Relaxed point defects in BaHfGe3O9 (P-6c2)

Each is one defect in a periodic cell, named by the atoms that it adds and removes. Nearby atoms may have rearranged, and its site needn't be the most stable one. Unless it was free, the lattice is the bulk crystal's, which may come from another functional.

One interstitial H atom (Ba6Ge18HHf6O54, charge +1), loosely relaxed in r2SCAN:
85
Lattice="0 0 10.4486 10.4031 6.0062 0 0 12.0125 0" pbc="T T T"
Hf 3.482 10.071 0.023
Ba 3.494 6.062 0.244
Ba 10.366 17.94 0.172
O 5.333 10.229 0.99
O 9.337 11.459 0.961
O 6.136 14.292 0.959
O 9.575 8.478 1.064
O 2.58 11.545 1.166
O 8.585 16.026 1.174
O 1.554 4.191 1.284
O 5.959 5.198 1.32
O 2.944 8.631 1.366
O 1.169 6.789 2.339
O 3.986 3.638 2.422
O 5.328 7.607 2.354
Ge 9.884 12.234 2.431
Ge 8.679 8.385 2.541
Ge 5.658 9.347 2.46
Ge 5.267 14.415 2.468
O 8.096 6.716 2.602
O 0.511 9.629 2.551
Ge 2.252 3.43 2.678
Ge 6.388 6.203 2.672
Ge 1.811 8.428 2.678
Ge 2.868 12.265 2.73
Ge 9.153 15.353 2.684
O 1.755 1.696 2.759
O 7.417 9.563 2.842
O 8.802 13.611 2.793
O 4.539 12.836 2.887
H 0.375 1.987 3.461
O 9.555 11.242 3.837
O 6.314 14.62 3.846
O 9.91 8.36 3.888
O 4.994 10.116 3.871
O 2.349 11.354 4.119
O 8.681 16.234 4.119
O 1.828 4.14 4.215
O 5.975 5.544 4.233
O 2.605 8.379 4.238
Ba 6.925 12.012 4.773
Hf 3.484 9.992 5.221
Hf 6.931 15.983 5.215
Hf 0.042 4.107 5.253
Ba 3.524 6.023 5.559
Ba 10.395 17.852 5.638
O 8.562 10.077 6.106
O 4.545 11.514 6.18
O 7.737 14.31 6.185
O 5.273 4.023 6.394
O 0.845 5.48 6.421
O 4.299 8.552 6.412
O 0.564 2.544 6.46
O 7.89 5.165 6.575
O 1.966 10.217 6.574
O 8.575 7.567 7.616
Ge 8.227 9.309 7.649
O 2.296 12.774 7.581
O 9.962 15.629 7.63
O 2.941 3.627 7.711
Ge 3.993 12.243 7.669
Ge 8.617 14.457 7.685
Ge 1.654 2.409 7.828
O 5.759 6.752 7.809
O 1.716 7.624 7.839
Ge 4.701 3.35 7.902
Ge 7.444 6.206 7.904
Ge 5.15 8.435 7.934
Ge 1.308 9.344 7.93
Ge 0.557 6.272 7.959
O 5.065 13.629 8.029
O 6.502 9.586 8.053
O 9.286 12.837 8.077
O 8.963 10.147 8.99
O 4.331 11.267 9.075
O 7.581 14.651 9.071
O 5.17 4.232 9.334
O 1.115 5.385 9.346
O 0.857 2.382 9.382
O 4.144 8.438 9.361
O 7.869 5.537 9.46
O 1.655 10.071 9.479
Ba 6.952 12.01 9.952
Hf 0.023 3.986 10.39
Hf 6.911 15.984 10.444

One interstitial H atom (Ba6Ge18HHf6O54, charge -1), loosely relaxed in r2SCAN:
85
Lattice="0 0 10.4486 10.4031 6.0062 0 0 12.0125 0" pbc="T T T"
Hf 0.099 4.081 0.011
Hf 3.406 10.123 0.031
Hf 6.888 15.917 0.015
Ba 10.308 6.047 0.101
Ba 6.947 11.958 0.215
O 5.86 5.382 1.03
O 1.779 4.382 1.092
O 2.671 8.471 1.065
O 9.502 11.492 1.143
H 2.845 2.218 1.232
O 2.439 11.509 1.206
O 6.06 14.471 1.209
O 9.953 8.558 1.297
O 5.043 10.245 1.25
O 8.511 16.163 1.262
O 8.106 6.803 2.224
O 7.46 9.633 2.306
Ge 2.229 3.16 2.379
Ge 6.42 6.262 2.43
O 5.315 7.661 2.487
Ge 1.817 8.429 2.589
Ge 8.759 8.44 2.568
Ge 5.713 9.383 2.615
O 0.516 9.641 2.555
O 8.749 13.662 2.647
Ge 9.85 12.249 2.676
Ge 2.863 12.272 2.735
Ge 9.154 15.384 2.684
O 1.122 6.8 2.827
Ge 5.21 14.457 2.752
O 4.573 12.786 2.868
O 3.916 3.637 3.013
O 1.689 1.516 3.193
O 1.413 4.055 3.759
O 6.107 5.452 3.94
O 2.886 8.412 3.971
O 2.579 11.173 4.073
O 9.267 11.384 4.078
O 6.338 14.538 4.095
O 9.383 8.412 4.193
O 5.352 10.071 4.176
O 8.762 16.196 4.182
Ba 3.385 5.805 4.765
Hf 10.373 9.981 5.134
Hf 6.981 4.126 5.228
Hf 3.568 9.865 5.243
Ba 0.207 12.056 5.237
Ba 6.927 12.096 5.411
O 1.013 5.482 6.167
O 5.182 4.272 6.258
O 4.292 8.25 6.321
O 0.697 2.518 6.388
O 7.864 5.574 6.388
O 1.858 10.033 6.393
O 8.772 10.185 6.477
O 4.482 11.225 6.48
O 7.548 14.646 6.521
O 5.097 13.639 7.531
O 9.264 12.806 7.59
Ge 4.728 3.362 7.678
Ge 0.552 6.249 7.666
O 2.318 12.769 7.659
Ge 1.658 2.415 7.842
O 2.965 3.618 7.812
Ge 5.149 8.41 7.833
O 6.448 9.621 7.835
Ge 4.011 12.244 7.816
O 9.9 15.648 7.828
Ge 1.262 9.377 7.891
Ge 8.221 9.391 7.927
Ge 8.605 14.441 7.89
Ge 7.506 6.259 7.951
O 1.626 7.642 8.002
O 8.611 7.657 8.092
O 5.824 6.793 8.201
O 0.945 5.31 9.083
O 5.312 4.035 9.175
O 4.101 8.661 9.21
O 0.774 2.44 9.345
O 7.956 5.251 9.305
O 1.709 10.282 9.32
O 8.686 10.187 9.413
O 4.407 11.583 9.382
O 7.751 14.335 9.417
Ba 3.473 6.059 10.156

One interstitial H atom (Ba6Ge18HHf6O54, atomic moments summing to 0.5 μB), relaxed in r2SCAN:
85
Lattice="0 0 10.4486 10.4031 6.0062 0 0 12.0125 0" pbc="T T T"
Hf 6.907 4.011 0.014
Hf 3.487 10.004 0.014
Hf 10.389 10.016 0.015
H 3.423 2.571 0.137
Ba 0.001 11.998 0.094
Ba 6.928 12.027 0.373
O 1.829 4.148 1.01
O 5.879 5.543 0.997
O 2.683 8.35 1
O 9.789 8.49 1.249
O 5.103 10.065 1.255
O 2.467 11.29 1.252
O 9.523 11.368 1.266
O 6.159 14.592 1.258
O 8.517 16.268 1.263
O 1.798 1.62 2.527
Ge 2.195 3.348 2.524
Ge 6.398 6.238 2.515
O 8.093 6.762 2.532
Ge 1.792 8.432 2.502
O 0.49 9.638 2.461
O 4.611 12.761 2.533
O 8.745 13.651 2.492
Ge 8.742 8.422 2.643
O 7.444 9.63 2.557
Ge 2.915 12.241 2.641
Ge 9.134 15.378 2.63
Ge 5.685 9.361 2.742
Ge 9.846 12.259 2.731
Ge 5.258 14.418 2.742
O 1.131 6.802 2.823
O 3.933 3.582 2.882
O 5.323 7.625 2.868
O 1.511 4.183 3.895
O 6.035 5.219 3.883
O 2.829 8.612 3.892
O 9.575 8.462 4.178
O 5.225 10.234 4.181
O 2.52 11.517 4.182
O 9.316 11.463 4.191
O 6.247 14.353 4.179
O 8.719 16.056 4.186
Ba 3.467 6.002 4.85
Hf 3.45 10.004 5.24
Hf 10.4 10.027 5.243
Hf 6.937 16.009 5.237
Ba 10.397 6.024 5.318
Ba 6.922 12.006 5.584
O 5.126 4.201 6.25
O 1.077 5.486 6.265
O 7.844 5.472 6.347
O 4.181 8.338 6.258
O 1.711 10.048 6.343
O 0.811 2.493 6.354
O 8.873 10.221 6.577
O 4.383 11.222 6.584
O 7.53 14.594 6.58
O 6.456 9.605 7.617
O 5.078 13.629 7.625
Ge 4.711 3.353 7.719
Ge 0.539 6.254 7.738
Ge 5.137 8.418 7.717
O 9.255 12.808 7.658
Ge 1.656 2.41 7.881
Ge 7.486 6.242 7.874
O 8.605 7.635 7.881
Ge 1.247 9.374 7.887
Ge 8.198 9.361 7.936
Ge 3.998 12.24 7.947
O 2.302 12.757 7.891
O 9.885 15.654 7.947
O 2.958 3.617 7.973
O 5.795 6.774 7.976
O 1.632 7.643 8.024
Ge 8.59 14.44 7.956
O 5.345 4.106 9.16
O 0.86 5.323 9.178
O 4.189 8.598 9.17
O 0.629 2.436 9.292
O 7.963 5.34 9.288
O 1.818 10.259 9.277
O 8.564 10.115 9.47
O 4.487 11.546 9.474
O 7.731 14.382 9.477
Ba 3.457 6.015 10.06
